Relaxed structures: amorphous Ge39As31Se30

A learned potential made each cell by melting and quenching, and DFT then relaxed it at 0 K.

A cell of the glass, with its volume free (As30Ge38Se29), relaxed in r2SCAN+rVV10:
97
Lattice="13.6363 0 0 0 13.6363 0 0 0 13.6363" pbc="T T T"
As 5.621 7.103 0.288
As 5.764 0.318 0.387
Se 9.01 2.072 0.91
Se 9.265 8.389 0.854
Se 12.233 10.343 1.225
Se 2.246 9.112 1.37
Se 6.423 10.758 1.351
Ge 10.559 6.148 1.512
Ge 1.483 11.656 1.712
Ge 8.512 11.905 1.676
Ge 7.025 8.497 1.774
Ge 3.668 13.529 1.842
Se 4.289 5.945 1.933
Se 3.044 2.258 2.134
Ge 7.125 1.27 2.265
Ge 10.133 10.153 2.297
Ge 3.275 7.734 3.1
Se 10.685 3.705 3.219
Se 12.064 7.233 3.153
Se 6.441 3.225 3.463
As 10.701 13.56 3.464
Se 0.454 0.64 3.648
Se 0.859 4.411 3.594
As 8.201 13.213 3.716
Se 0.669 10.619 3.87
Se 4.853 13.41 4.043
Ge 4.392 2.121 4.103
As 7.134 7.767 4.099
Ge 12.217 5.205 4.327
As 4.979 9.035 4.344
Ge 1.932 6.367 4.731
As 10.535 9.76 4.731
Ge 10.835 1.943 4.854
As 8.049 9.875 5.146
Ge 13.514 12.461 5.143
Ge 0.822 2.463 5.197
As 10.997 12.173 5.493
As 3.969 5.448 5.717
Ge 9.528 5.816 5.831
As 3.069 11.066 5.8
Se 0.417 7.616 6.036
Se 8.991 1.606 6.308
Ge 3.068 2.328 6.285
Ge 4.51 7.768 6.383
As 12.444 2.446 6.59
Ge 11.828 4.889 6.713
As 5.037 12.177 7.037
Se 6.242 3.259 7.133
Ge 8.547 3.822 7.086
As 1.305 12.2 7.18
As 2.785 9.166 7.441
Ge 3.196 0.147 7.546
As 6.594 7.198 7.547
As 8.148 9.095 7.537
As 2.917 4.38 7.746
Se 9.893 7.434 7.676
Ge 0.279 5.856 7.798
As 4.612 10.395 8.704
Ge 4.989 3.762 9.087
As 11.915 9.264 9.26
Se 9.538 3.925 9.384
Se 9.741 12.342 9.442
As 7.171 0.648 9.568
Se 12.959 0.97 9.645
As 5.286 7.656 9.628
As 13.224 7.216 9.801
As 3.272 0.202 10.027
As 13.35 11.153 10.169
Ge 2.796 11.164 10.304
Ge 8.618 6.074 10.504
Ge 1.641 8.538 10.494
Ge 5.205 1.764 10.584
Se 5.958 5.385 10.559
Ge 8.885 1.99 10.702
Ge 6 10.856 10.823
Ge 1.334 1.5 10.854
Se 1.787 3.816 10.85
Ge 7.918 12.483 11.104
Se 6.863 8.598 11.2
Ge 11.197 11.652 11.186
Ge 11.433 5.847 11.294
As 10.419 9.276 11.294
Ge 11.313 1.431 11.364
Se 2.796 6.989 11.976
As 0.618 10.082 12.174
Se 11.933 3.533 12.461
As 4.175 11.065 12.466
Ge 7.786 3.048 12.675
Se 8.483 5.295 12.898
Ge 12.231 9.002 12.887
As 5.337 2.547 12.983
As 11.453 13.242 13.05
Se 1.171 1.074 13.16
Ge 0.88 3.589 13.203
Ge 3.888 8.721 13.186
Ge 8.987 13.374 13.307
Se 12.455 6.649 13.444

A cell of the glass, with its volume free (As32Ge40Se31), relaxed in r2SCAN+rVV10:
103
Lattice="13.7999 0 0 0 13.7999 0 0 0 13.7999" pbc="T T T"
As 8.655 12.615 0.006
Se 11.344 10.217 0.234
Ge 9.334 7.506 0.448
As 4.286 5.03 0.456
As 2.441 6.627 0.744
Ge 13.087 2.25 1.132
Ge 1.544 3.539 1.285
Se 11.596 7.073 1.252
Se 0.56 9.89 1.337
Se 5.373 1.682 1.438
Se 11.057 3.682 1.436
Ge 5.93 8.342 1.637
As 4.755 10.583 1.675
Ge 9.049 2.283 1.859
Ge 7.68 4.45 2.207
Se 8.259 8.759 2.18
As 9.333 12.296 2.332
Ge 3.141 1.781 2.384
Se 2.648 13.228 2.465
As 12.442 0.384 2.585
Ge 2.563 9.889 2.644
As 5.19 4.765 2.748
Ge 10.891 10.313 2.698
As 2.88 7.477 3.017
Ge 10.078 0.575 3.343
Se 0.492 4.364 3.494
As 7.332 11.549 3.618
Ge 12.765 11.896 3.646
As 5.227 7.092 3.673
Ge 11.257 4.829 3.764
Se 8.755 5.269 4.118
Ge 0.863 6.579 4.34
Se 6.892 13.775 4.394
Ge 12.868 8.571 4.459
Ge 1.203 11.061 4.461
Ge 13.501 1.294 4.732
As 3.45 2.756 4.669
Ge 2.933 12.708 4.822
Se 11.601 2.775 5.431
As 5.806 2.673 5.507
Se 8.605 10.535 5.462
Se 10.847 7.847 5.712
Se 4.59 11.18 5.7
Ge 10.222 0.645 5.88
Se 12.377 12.981 5.862
As 2.57 0.897 6.145
Se 0.56 9.565 6.175
Se 2.114 6.454 6.42
Ge 6.148 12.841 6.514
As 5.522 4.83 6.682
As 1.746 4.13 6.751
Ge 4.831 1.027 7.094
As 8.6 2.743 7.31
As 8.403 12.14 7.314
Se 5.908 8.127 7.582
As 12.169 5.099 7.69
Ge 10.462 8.572 7.942
Ge 3.729 4.049 8.184
Ge 1.93 12.247 8.279
As 7.276 4.591 8.374
Ge 10.58 3.438 8.612
As 0.223 3.816 8.67
Ge 7.976 8.676 8.678
Se 11.375 10.656 8.747
Se 11.623 1.255 8.801
As 8.008 1.025 9.022
Ge 11.911 7.01 9.245
As 4.181 1.888 9.26
Ge 4.188 8.14 9.406
Se 3.9 11.366 9.426
Se 0.369 7.808 9.528
As 7.635 10.993 9.464
Se 0.974 0.061 9.725
Ge 6.401 2.727 9.759
Se 3.465 5.493 10.142
Ge 1.025 5.596 10.175
As 8.08 7.061 10.505
As 9.955 1.055 10.582
Ge 9.881 10.915 10.655
As 10.128 3.537 11.067
As 12.635 3.207 11.254
Ge 5.899 7.795 11.326
Se 0.16 10.763 11.437
As 11.02 6.577 11.491
Ge 3.676 12.204 11.657
As 9.547 8.492 11.885
Se 5.717 13.464 11.877
Se 6.242 3.402 12.028
Ge 1.673 13.598 12.028
Se 6.432 9.924 12.343
Se 2.572 2.037 12.522
As 0.262 4.904 12.488
As 2.906 8.145 12.604
Ge 10.904 12.225 12.71
Se 12.424 1.368 12.822
Ge 4.888 1.626 12.91
Ge 0.645 8.994 12.905
Ge 12.857 7.025 12.959
Ge 4.157 10.248 13.121
Ge 13.561 12.372 13.332
Se 8.446 1.205 13.595
Ge 5.949 6.691 13.568
As 8.094 5.471 13.738

A cell of the glass, with its volume free (As30Ge38Se29), relaxed in r2SCAN+rVV10:
97
Lattice="13.5532 0 0 0 13.5532 0 0 0 13.5532" pbc="T T T"
As 1.691 7.168 0.166
Ge 3.159 12.37 0.282
Ge 13.045 13.094 0.357
As 11.634 6.741 0.508
Ge 2.926 3.568 0.838
Ge 12.19 9.231 0.775
Ge 6.42 3.322 1.123
Ge 6.425 0.773 1.202
Se 1.076 11.513 1.183
Ge 9.89 1.226 1.343
As 10.378 3.695 1.335
As 4.686 5.16 1.345
Ge 4.617 8.928 1.255
Ge 8.431 6.92 1.61
Ge 4.241 0.068 2.162
Ge 8.209 4.545 2.256
Se 11.689 13.477 2.264
Ge 6.704 8.456 2.472
As 2.629 1.93 2.69
Se 8.172 0.51 2.831
As 10.61 7.144 2.761
As 10.948 9.593 2.961
Se 3.172 9.713 3
As 3.966 5.691 3.631
Se 7.77 10.287 3.576
Se 13.153 9.748 3.828
Ge 3.645 11.944 4.039
Se 12.982 2.875 4.203
Ge 5.957 7.01 4.344
Ge 3.854 3.285 4.411
As 7.718 5.204 4.596
Ge 5.83 11.024 4.827
Se 5.718 1.806 5.007
Ge 10.053 5.94 5.059
Se 0.266 6.663 5.083
Se 0.759 12.811 5.314
Se 9.615 2.192 5.394
Se 10.397 11.925 5.553
Ge 12.657 11.169 5.668
Ge 0.362 4.384 5.76
Ge 5.355 8.872 6.027
Ge 13.383 1.326 6.247
As 2.215 2.836 6.154
Se 9.903 7.965 6.227
Ge 10.988 0.521 6.503
Se 6.975 12.34 6.549
Ge 7.268 3.466 6.569
Ge 10.478 4.041 6.698
As 2.952 9.044 6.661
Ge 5.498 0.527 7.123
Se 5.374 5.028 7.276
Ge 0.165 7.555 7.329
As 12.614 9.713 7.707
As 12.635 3.909 7.803
As 2.437 6.937 7.938
Se 6.798 8.891 7.941
Se 3.355 0.16 8.058
Ge 2.954 2.53 8.479
Ge 9.684 7.049 8.541
As 8.957 4.581 8.592
As 12.18 6.217 8.632
Se 10.109 0.816 8.76
Se 6.699 1.746 8.832
As 3.198 10.317 8.833
As 9.989 10.68 8.881
Ge 5.536 7.122 8.976
Se 0.038 12.98 9.051
Ge 5.111 3.555 9.188
Ge 0.756 10.689 9.151
Ge 11.341 12.571 9.713
As 0.948 2.616 9.945
Se 8.029 11.814 9.934
As 3.112 8.129 10.025
Se 10.504 4.005 10.525
Se 7.125 6.454 10.691
As 10.043 9.079 10.787
As 12.988 6.052 10.943
As 1.634 4.8 10.961
As 7.654 9.835 11.245
As 5.485 4.836 11.372
Ge 1.024 7.915 11.41
Se 0.087 10.114 11.406
Se 2.789 12.791 11.493
Ge 1.957 1.394 11.773
As 11.186 12.607 12.218
As 7.162 3.255 12.313
As 9.554 0.829 12.497
Ge 7.321 13.18 12.476
Se 3.979 2.378 12.586
Ge 9.309 4.438 12.608
As 9.437 6.903 12.92
Ge 10.442 10.361 12.883
Se 4.64 10.62 13.103
Ge 4.186 7.073 13.186
Se 0.215 1.731 13.388
As 0.981 4.788 13.393
Se 8.083 10.876 13.509

A cell of the glass, with its volume free (As32Ge40Se31), relaxed in r2SCAN+rVV10:
103
Lattice="13.8351 0 0 0 13.8351 0 0 0 13.8351" pbc="T T T"
Se 0.601 3.601 0.136
As 10.148 3.634 0.065
Ge 7.338 3.712 0.348
As 12.674 9.519 0.293
As 10.203 9.709 0.307
Ge 4.619 10.019 0.275
Se 4.482 4.638 0.578
Se 7.841 6.719 0.704
Ge 1.86 12.104 1.051
Se 4.345 12.25 1.093
Se 11.773 6.318 1.512
Ge 9.84 7.661 1.611
Se 1.711 0.624 1.981
As 4.919 8.386 2.087
Ge 10.559 2.906 2.292
Se 9.772 0.667 2.456
As 13.149 0.496 2.645
Se 1.129 6.326 2.837
Ge 2.583 8.497 2.839
As 12.977 9.564 2.782
Se 7.765 11.222 2.79
Ge 1.377 10.67 3.154
Se 12.779 2.776 3.36
Se 9.169 4.429 3.425
Se 6.344 1.123 3.519
Ge 12.568 7.12 3.729
Ge 5.386 10.491 3.73
As 11.55 11.329 3.658
Se 9.466 7.885 3.985
As 5.912 5.79 4.193
As 3.969 4.251 4.317
Ge 9.426 10.253 4.273
Ge 7.133 12.888 4.7
Ge 9.143 0.71 4.753
Ge 2.181 5.824 4.969
Ge 13.736 13.777 5.01
Se 2.816 8.168 5.326
As 3.368 13.597 5.325
Ge 8.59 3.164 5.372
Ge 5.274 1.305 5.671
Se 6.368 9.402 5.803
As 0.796 11.572 5.79
As 11.423 0.348 5.917
As 1.639 1.478 5.948
Ge 5.121 7.436 5.853
Ge 12.339 10.822 5.959
As 6.78 4.706 6.342
As 4.615 3.522 6.602
As 8.937 11.051 6.63
Se 10.608 4.073 6.673
Se 12.112 8.614 6.822
Se 0.902 5.227 6.891
As 3.765 12.155 7.311
As 6.753 0.193 7.429
As 11.004 12.267 7.387
Ge 11.969 2.12 7.656
As 4.98 6.279 7.978
Ge 10.1 9.278 7.989
Se 8.639 7.379 8.102
Ge 1.407 12.362 8.138
Se 1.123 0.943 8.212
Se 7.85 2.289 8.238
Ge 2.613 6.055 8.452
As 4.539 0.219 8.629
Ge 10.086 5.545 8.667
Se 1.836 8.295 8.944
Ge 9.973 1.272 9.064
Se 5.153 9.706 9.345
As 12.272 6.253 9.545
Se 8.17 11.699 9.805
As 5.854 3 9.997
As 12.954 3.917 10.008
Se 13.08 9.642 10.371
Ge 10.743 10.265 10.369
Ge 0.466 11.725 10.449
Se 12.714 13.566 10.503
Ge 3.499 8.549 10.628
Ge 8.655 0.036 10.748
Ge 10.788 2.86 10.801
Ge 2.718 5.09 10.814
As 9.311 4.8 10.855
As 6.315 6.611 10.912
Ge 6.134 11.158 10.935
As 4.677 13.14 10.931
Se 3.518 2.833 11.046
Ge 6.428 0.976 11.245
Ge 7.062 4.388 11.714
Ge 0.543 4.778 11.91
Ge 11.249 12.256 11.895
Ge 11.466 6.26 12.005
As 9.987 8.46 11.997
As 4.162 6.659 12.154
Ge 2.184 12.347 12.275
Se 0.134 7.007 12.438
Ge 7.586 8.009 12.511
Se 2.595 9.853 12.574
As 11.251 1.74 12.945
As 9.593 13.664 12.963
As 6.836 10.291 13.126
Ge 1.576 1.442 13.375
Se 6.29 1.367 13.608
Ge 3.952 2.547 13.6
Se 12.823 11.887 13.73

A cell of the glass, with its volume free (As30Ge38Se29), relaxed in r2SCAN+rVV10:
97
Lattice="13.4735 0 0 0 13.4735 0 0 0 13.4735" pbc="T T T"
Ge 7.06 6.329 0.05
Se 12.209 11.956 0.025
Ge 5.927 2.778 0.314
As 2.18 13 0.325
Se 2.408 9.477 0.365
Ge 11.739 4.919 0.572
Se 6.722 0.568 0.934
Se 5.757 9.933 1.03
As 3.623 3.3 1.092
Ge 0.285 8.235 1.21
As 7.6 4.354 1.386
Ge 7.593 8.417 1.464
Ge 9.54 9.948 1.636
Ge 11.344 0.226 1.89
As 4.373 6.771 2.216
As 3.813 13.176 2.157
Se 10.653 6.487 2.33
As 0.123 1.364 2.361
Se 8.421 11.945 2.521
Ge 12.384 3.468 2.598
Se 10.059 2.567 2.928
As 2.41 5.41 2.883
Ge 11.572 8.874 2.928
Ge 3.032 9.243 2.868
As 3.403 1.929 3.114
Ge 6.424 5.645 3.172
Se 0.956 10.757 3.368
Se 1.152 7.45 3.476
As 5.839 2.139 3.681
As 6.948 7.945 3.856
Ge 2.677 12.164 4.075
As 11.77 12.024 4.524
As 13.212 0.611 4.66
Ge 11.043 5.904 4.681
Ge 9.321 12.349 4.704
As 13.06 4.483 4.768
Se 4.693 11.084 4.873
As 5.661 4.18 4.989
Ge 3.408 5.127 5.157
Ge 9.876 2.567 5.297
As 11.21 8.238 5.458
Ge 8.793 8.423 5.465
Se 9.066 4.845 5.575
Se 8.117 10.683 5.949
As 2.16 0.153 6.006
Ge 6.133 1.167 5.959
Ge 12.234 2.516 6.022
As 8.56 0.701 6.212
Se 4.188 7.103 6.273
Ge 4.502 12.823 6.537
Se 2.31 3.639 6.608
Se 12.105 11.722 6.958
Se 2.144 9.805 7.184
Ge 6.31 3.26 7.382
Ge 0.99 11.918 7.444
Se 0.145 6.762 7.7
As 8.212 7.743 7.858
Se 12.647 2.079 8.32
As 4.027 3.716 8.293
Ge 4.631 6.101 8.433
Se 5.435 9.653 8.351
Ge 9.055 11.89 8.632
Ge 7.159 5.539 8.677
Ge 4.668 11.883 8.801
As 10.677 5.146 8.867
As 10.443 7.617 8.854
Ge 1.449 8.302 8.911
As 2.761 1.056 9.113
Ge 7.653 9.838 9.066
Se 6.827 13.149 9.224
Se 9.166 2.355 9.594
Ge 1.213 3.145 9.633
Ge 13.083 5.326 9.607
As 1.195 12.764 9.794
Se 3.107 7.029 10.085
As 2.995 11.213 10.498
Se 10.557 11.493 10.636
Se 0.318 9.255 10.783
Ge 7.59 1.196 10.964
As 9.927 4.158 11.038
Ge 9.283 7.642 11.023
Ge 3.928 1.241 11.233
As 7.896 5.634 11.204
As 5.811 2.85 11.29
Ge 12.819 7.132 11.414
Se 7.614 9.283 11.451
Ge 12.021 0.147 11.553
Se 0.308 2.615 12.058
As 4.146 12.462 12.273
Se 10.889 7.931 12.74
As 4.517 8.851 12.717
Ge 8.57 0.086 12.962
Ge 2.374 1.858 12.995
Ge 9.885 11.316 12.961
Se 10.442 1.572 13.259
As 4.598 6.417 13.276
Se 0.515 6.065 13.402

A cell of the glass, with its volume free (As32Ge40Se31), relaxed in r2SCAN+rVV10:
103
Lattice="13.9628 0 0 0 13.9628 0 0 0 13.9628" pbc="T T T"
Ge 6.674 11.957 0.006
Ge 12.049 0.164 0.182
Ge 12.756 4.041 0.315
As 8.491 8.504 0.317
Se 2.062 12.135 0.258
Ge 2.584 3.993 0.371
Ge 12.383 7.687 0.427
Se 0.491 8.909 0.562
Se 3.919 9.342 0.696
Ge 8.924 12.702 0.865
As 5.586 2.284 1.087
Ge 7.621 6.437 1.222
Ge 4.501 7.116 1.252
Ge 1.935 1.866 1.575
Ge 10.511 8.792 1.624
Se 12.706 12.275 1.565
As 3.999 0.506 1.697
As 11.93 2.103 1.653
As 8.885 4.404 1.734
Se 2.547 5.903 1.9
As 12.951 5.85 1.927
Ge 10.585 11.22 1.971
Se 6.339 11.514 2.52
Se 9.068 0.34 2.709
As 5.372 4.177 2.818
Ge 7.128 1.597 3.003
Ge 10.725 5.549 2.987
Se 6.21 7.299 2.977
Ge 13.906 1.683 3.115
As 10.143 7.809 3.846
Ge 4.888 0.894 3.92
As 7.639 3.833 3.852
Ge 4.278 11.009 3.864
As 0.344 11.49 4.193
As 13.604 3.868 4.267
As 12.542 8.238 4.333
Se 10.245 11.517 4.287
As 3.913 3.046 4.523
As 11.145 3.739 4.643
Ge 7.003 12.292 4.878
Ge 0.031 13.922 5.023
Se 1.762 9.737 5.294
Ge 12.241 10.558 5.271
Se 6.125 9.968 5.468
Se 4.539 13.114 5.486
As 1.9 5.273 6.041
As 1.841 1.188 6.247
Se 11.933 0.356 6.254
As 0.499 3.292 6.485
Se 5.144 3.227 6.585
Ge 11.156 5.191 6.624
Ge 12.317 7.352 6.582
Se 5.225 6.861 6.719
Se 8.925 5.525 7.276
Se 9.207 11.735 7.326
Ge 3.89 5.075 7.473
Ge 0.572 6.797 7.465
As 9.201 9.324 7.496
Ge 1.816 8.907 7.579
As 5.555 10.526 7.769
Ge 4.193 8.537 8.065
As 12.534 10.844 8.081
Ge 12.694 4.02 8.214
Ge 6.908 1.519 8.305
Ge 1.166 0.303 8.436
As 9.919 2.1 8.369
Se 2.349 12.249 8.439
Ge 12.699 0.293 8.531
As 11.379 8.658 8.548
Se 5.148 13.885 8.88
Ge 0.83 10.495 9.14
As 7.597 9.373 9.428
Ge 9.06 4.284 9.493
Se 13.926 5.6 9.463
Ge 9.601 12.498 9.557
Se 6.741 3.482 9.743
As 11.954 2.285 9.75
Se 3.616 5.041 9.84
Se 8.733 0.735 10.009
Se 1.795 2.035 9.981
As 11.992 12.391 10.015
Ge 4.076 7.355 10.257
As 8.025 7.139 10.517
As 4.232 10.873 10.951
Ge 4.527 13.33 11.082
As 8.441 11.02 11.166
Ge 1.909 10.069 11.359
Se 2.088 7.699 11.54
As 3.092 1.246 11.819
Ge 6.006 7.628 11.837
Se 10.545 10.028 11.8
As 11.859 6.751 12.134
Ge 9.647 7.836 12.232
Se 13.479 0.403 12.29
Se 6.296 13.916 12.585
Se 10.998 4.58 12.731
Ge 4.708 3.504 12.83
Se 0.696 4.17 12.849
Ge 5.482 9.907 12.889
Se 10.005 13.827 13.016
As 0.314 10.861 13.101
Ge 1.508 0.431 13.539
As 5.806 5.875 13.559
